Relaxed point defects in Nb3Sn (Pm-3n)

Each is one defect in a periodic cell, named by the atoms that it adds and removes. Nearby atoms may have rearranged, and its site needn't be the most stable one. Unless it was free, the lattice is the bulk crystal's, which may come from another functional.

One interstitial O atom (Nb12OSn4), relaxed in r2SCAN with the lattice free:
17
Lattice="-5.2902 -5.2738 0 -0.0921 5.3655 -5.3487 0.0921 -5.3654 -5.3487" pbc="T T T"
Nb -3.841 -5.53 -8.05
O -4.987 -3.901 -8.05
Sn -2.511 -2.599 -8.05
Nb -1.321 0.061 -8.05
Nb -5.159 -7.934 -6.744
Nb -0.13 2.805 -6.672
Nb -2.588 -6.669 -5.377
Nb -2.51 -3.974 -5.36
Nb -2.68 -1.304 -5.375
Nb -2.602 1.391 -5.392
Sn -5.244 -5.243 -5.332
Nb -0.037 -2.561 -4.08
Nb -5.251 -2.568 -4.008
Nb -3.946 -5.355 -2.702
Sn -2.631 -2.697 -2.702
Nb -1.302 0.03 -2.702
Sn -5.244 -5.243 -0.071
